Relaxed structures from a DFT study of NH3 adsorbed on α-cristobalite SiO2(101) with 4.9 Cl per nm²

They can include metastable forms and reference structures, such as a clean host or a free molecule. Learned potentials proposed many of the starting structures, and made any amorphous part.

A slab (Cl8H11NO56Si32), relaxed in r2SCAN+rVV10 with the first 40 atoms held:
108
Lattice="12.8567 0 0 -2.0524 12.6918 0 0 0 26" pbc="T T F"
H 7.08 2.814 5
H 3.353 5.987 5
H -0.375 9.16 5
H 8.755 12.333 5
H 1.73 0.184 5.474
H 10.859 3.357 5.474
H 7.132 6.53 5.474
H 3.405 9.703 5.474
O 5.86 1.102 6.332
O 2.133 4.275 6.332
O 11.262 7.448 6.332
O 7.535 10.621 6.332
Si 6.589 2.542 6.355
Si 2.862 5.715 6.355
Si -0.866 8.888 6.355
Si 8.264 12.061 6.355
Si 2.254 0.294 6.843
O 9.267 0.518 6.773
Si 11.383 3.467 6.843
O 5.539 3.691 6.773
Si 7.656 6.64 6.843
O 1.812 6.864 6.773
Si 3.929 9.813 6.843
O 10.941 10.037 6.773
O 0 2.816 6.898
O 9.129 5.989 6.898
O 5.402 9.162 6.898
O 1.675 12.335 6.898
Si 5.232 0.017 7.345
O 2.383 1.84 7.29
Si 1.505 3.19 7.345
O 11.512 5.013 7.29
Si 10.634 6.363 7.345
O 7.785 8.186 7.29
Si 6.907 9.536 7.345
O 4.058 11.358 7.29
O 7.806 2.577 7.414
O 4.078 5.75 7.414
O 0.351 8.923 7.414
O 9.48 12.096 7.414
Si 9.104 1.718 7.842
Si 5.376 4.892 7.841
Si 1.649 8.064 7.842
Si 10.778 11.238 7.844
O 10.407 2.674 7.866
O 6.679 5.847 7.865
O 2.952 9.02 7.866
O -0.774 12.193 7.865
O 5.269 0.647 8.834
O 1.538 3.822 8.835
O 10.666 6.992 8.834
O 6.941 10.165 8.835
O 8.908 1.109 9.323
O 5.177 4.285 9.322
O 1.452 7.455 9.321
O 10.579 10.641 9.328
Si 1.051 3.541 10.347
Si 10.173 6.733 10.348
Si 4.788 0.382 10.35
O 0.344 2.09 10.366
O 9.445 5.293 10.388
O 5.713 8.468 10.386
Si 6.46 9.898 10.351
O 2.025 11.627 10.393
O 11.057 0.621 10.787
Si 9.583 1.274 10.782
O 3.738 1.524 10.792
O 7.323 3.781 10.782
Si 5.85 4.442 10.783
O -0.002 4.678 10.801
O 3.598 6.947 10.786
Si 2.122 7.604 10.784
O 9.129 7.877 10.785
O -0.115 10.141 10.762
Si -1.601 10.776 10.79
O 5.425 11.057 10.793
O 9.73 2.83 11.181
O 6 5.998 11.189
O 2.27 9.157 11.198
O -1.468 12.326 11.227
Si 12.542 0.964 11.314
Si 8.806 4.141 11.31
Si 5.08 7.313 11.311
Si 1.363 10.482 11.31
O 6.043 0.458 11.362
O 2.304 3.613 11.363
O 11.434 6.787 11.356
O 7.71 9.95 11.364
O 8.633 0.526 11.847
Si 3.585 2.753 11.833
O 4.904 3.677 11.838
Si -0.151 5.917 11.831
O 1.177 6.83 11.832
Si 8.991 9.101 11.844
O 10.348 9.962 11.834
Si 5.269 12.285 11.83
Cl 12.5 1.66 13.217
Cl 8.728 4.724 13.246
Cl 5.004 7.919 13.241
Cl 1.275 11.087 13.239
Cl 3.317 2.08 13.715
Cl -0.434 5.27 13.72
Cl 8.722 8.34 13.698
Cl 4.978 11.615 13.715
N 8.579 11.646 13.924
H 8.191 12.582 13.957
H 7.906 11.044 14.384
H 9.406 11.656 14.511

A slab (Cl8H11NO56Si32), relaxed in r2SCAN+rVV10 with the first 40 atoms held:
108
Lattice="12.8567 0 0 -2.0524 12.6918 0 0 0 26" pbc="T T F"
H 7.08 2.814 5
H 3.353 5.987 5
H -0.375 9.16 5
H 8.755 12.333 5
H 1.73 0.184 5.474
H 10.859 3.357 5.474
H 7.132 6.53 5.474
H 3.405 9.703 5.474
O 5.86 1.102 6.332
O 2.133 4.275 6.332
O 11.262 7.448 6.332
O 7.535 10.621 6.332
Si 6.589 2.542 6.355
Si 2.862 5.715 6.355
Si -0.866 8.888 6.355
Si 8.264 12.061 6.355
Si 2.254 0.294 6.843
O 9.267 0.518 6.773
Si 11.383 3.467 6.843
O 5.539 3.691 6.773
Si 7.656 6.64 6.843
O 1.812 6.864 6.773
Si 3.929 9.813 6.843
O 10.941 10.037 6.773
O 0 2.816 6.898
O 9.129 5.989 6.898
O 5.402 9.162 6.898
O 1.675 12.335 6.898
Si 5.232 0.017 7.345
O 2.383 1.84 7.29
Si 1.505 3.19 7.345
O 11.512 5.013 7.29
Si 10.634 6.363 7.345
O 7.785 8.186 7.29
Si 6.907 9.536 7.345
O 4.058 11.358 7.29
O 7.806 2.577 7.414
O 4.078 5.75 7.414
O 0.351 8.923 7.414
O 9.48 12.096 7.414
Si 9.104 1.718 7.842
Si 5.376 4.892 7.841
Si 1.649 8.064 7.842
Si 10.778 11.238 7.844
O 10.407 2.674 7.866
O 6.679 5.847 7.866
O 2.952 9.02 7.866
O -0.774 12.192 7.865
O 5.268 0.648 8.834
O 1.537 3.822 8.835
O 10.666 6.992 8.834
O 6.941 10.164 8.835
O 8.908 1.109 9.323
O 5.177 4.285 9.322
O 1.452 7.456 9.321
O 10.578 10.641 9.328
Si 4.785 0.383 10.349
Si 1.049 3.542 10.347
Si 10.173 6.734 10.348
O 0.341 2.092 10.367
O 9.444 5.294 10.389
O 5.712 8.469 10.387
Si 6.459 9.899 10.351
O 2.022 11.629 10.392
O 11.056 0.621 10.789
Si 9.582 1.274 10.783
O 3.736 1.526 10.791
O 7.322 3.782 10.783
Si 5.848 4.443 10.783
O -0.003 4.68 10.8
O 3.597 6.949 10.786
Si 2.121 7.605 10.784
O 9.128 7.878 10.785
O -0.117 10.14 10.764
Si -1.602 10.777 10.79
O 5.424 11.059 10.792
O 9.729 2.831 11.182
O 5.998 5.998 11.189
O 2.269 9.159 11.198
O -1.468 12.328 11.226
Si 12.541 0.965 11.315
Si 8.805 4.142 11.311
Si 5.079 7.314 11.311
Si 1.361 10.483 11.31
O 6.04 0.459 11.362
O 2.302 3.614 11.364
O 11.434 6.788 11.356
O 7.708 9.952 11.364
O 8.63 0.528 11.847
Si 3.584 2.754 11.833
O 4.903 3.678 11.837
Si -0.151 5.919 11.831
O 1.176 6.832 11.832
Si 8.99 9.102 11.844
O 10.345 9.966 11.835
Si 5.266 12.286 11.83
Cl 12.501 1.66 13.219
Cl 8.727 4.726 13.246
Cl 5.004 7.92 13.241
Cl 1.273 11.089 13.239
Cl 3.316 2.08 13.715
Cl -0.434 5.271 13.719
Cl 8.72 8.344 13.698
Cl 4.972 11.615 13.713
N 8.559 11.66 13.934
H 8.166 12.594 13.963
H 7.882 11.053 14.381
H 9.376 11.672 14.534

A slab (Cl8H11NO56Si32), relaxed in r2SCAN+rVV10 with the first 40 atoms held:
108
Lattice="12.8567 0 0 -2.0524 12.6918 0 0 0 26" pbc="T T F"
H 7.08 2.814 5
H 3.353 5.987 5
H -0.375 9.16 5
H 8.755 12.333 5
H 1.73 0.184 5.474
H 10.859 3.357 5.474
H 7.132 6.53 5.474
H 3.405 9.703 5.474
O 5.86 1.102 6.332
O 2.133 4.275 6.332
O 11.262 7.448 6.332
O 7.535 10.621 6.332
Si 6.589 2.542 6.355
Si 2.862 5.715 6.355
Si -0.866 8.888 6.355
Si 8.264 12.061 6.355
Si 2.254 0.294 6.843
O 9.267 0.518 6.773
Si 11.383 3.467 6.843
O 5.539 3.691 6.773
Si 7.656 6.64 6.843
O 1.812 6.864 6.773
Si 3.929 9.813 6.843
O 10.941 10.037 6.773
O 0 2.816 6.898
O 9.129 5.989 6.898
O 5.402 9.162 6.898
O 1.675 12.335 6.898
Si 5.232 0.017 7.345
O 2.383 1.84 7.29
Si 1.505 3.19 7.345
O 11.512 5.013 7.29
Si 10.634 6.363 7.345
O 7.785 8.186 7.29
Si 6.907 9.536 7.345
O 4.058 11.358 7.29
O 7.806 2.577 7.414
O 4.078 5.75 7.414
O 0.351 8.923 7.414
O 9.48 12.096 7.414
Si 9.104 1.718 7.842
Si 5.376 4.892 7.841
Si 1.649 8.064 7.842
Si 10.778 11.238 7.844
O 10.407 2.674 7.866
O 6.679 5.847 7.866
O 2.952 9.02 7.866
O -0.774 12.193 7.865
O 5.269 0.647 8.834
O 1.538 3.822 8.835
O 10.666 6.993 8.833
O 6.941 10.165 8.835
O 8.909 1.109 9.323
O 5.177 4.285 9.322
O 1.452 7.455 9.321
O 10.579 10.641 9.328
Si 1.051 3.54 10.347
Si 10.174 6.732 10.348
Si 4.788 0.382 10.35
O 0.345 2.089 10.364
O 9.446 5.292 10.387
O 5.714 8.467 10.386
Si 6.46 9.898 10.351
O 2.025 11.626 10.393
O 11.058 0.621 10.788
Si 9.583 1.273 10.783
O 3.738 1.524 10.792
O 7.323 3.781 10.782
Si 5.85 4.441 10.783
O -0.002 4.676 10.802
O 3.598 6.948 10.785
Si 2.122 7.603 10.784
O 9.128 7.874 10.787
O -0.115 10.14 10.762
Si -1.601 10.775 10.79
O 5.425 11.056 10.794
O 9.73 2.83 11.183
O 6 5.997 11.19
O 2.27 9.157 11.199
O -1.468 12.325 11.228
Si 12.543 0.964 11.314
Si 8.806 4.141 11.31
Si 5.08 7.313 11.311
Si 1.362 10.482 11.31
O 6.043 0.458 11.362
O 2.304 3.612 11.363
O 11.435 6.786 11.355
O 7.711 9.951 11.363
O 8.633 0.525 11.847
Si 3.585 2.752 11.833
O 4.904 3.677 11.837
Si -0.15 5.916 11.831
O 1.178 6.828 11.831
Si 8.991 9.1 11.844
O 10.348 9.961 11.833
Si 5.269 12.284 11.831
Cl 12.505 1.663 13.216
Cl 8.728 4.728 13.244
Cl 5.005 7.92 13.241
Cl 1.274 11.087 13.239
Cl 3.318 2.08 13.716
Cl -0.433 5.27 13.72
Cl 8.72 8.346 13.7
Cl 4.976 11.615 13.715
N 8.58 11.657 13.926
H 8.21 12.6 13.972
H 7.89 11.061 14.369
H 9.4 11.64 14.522
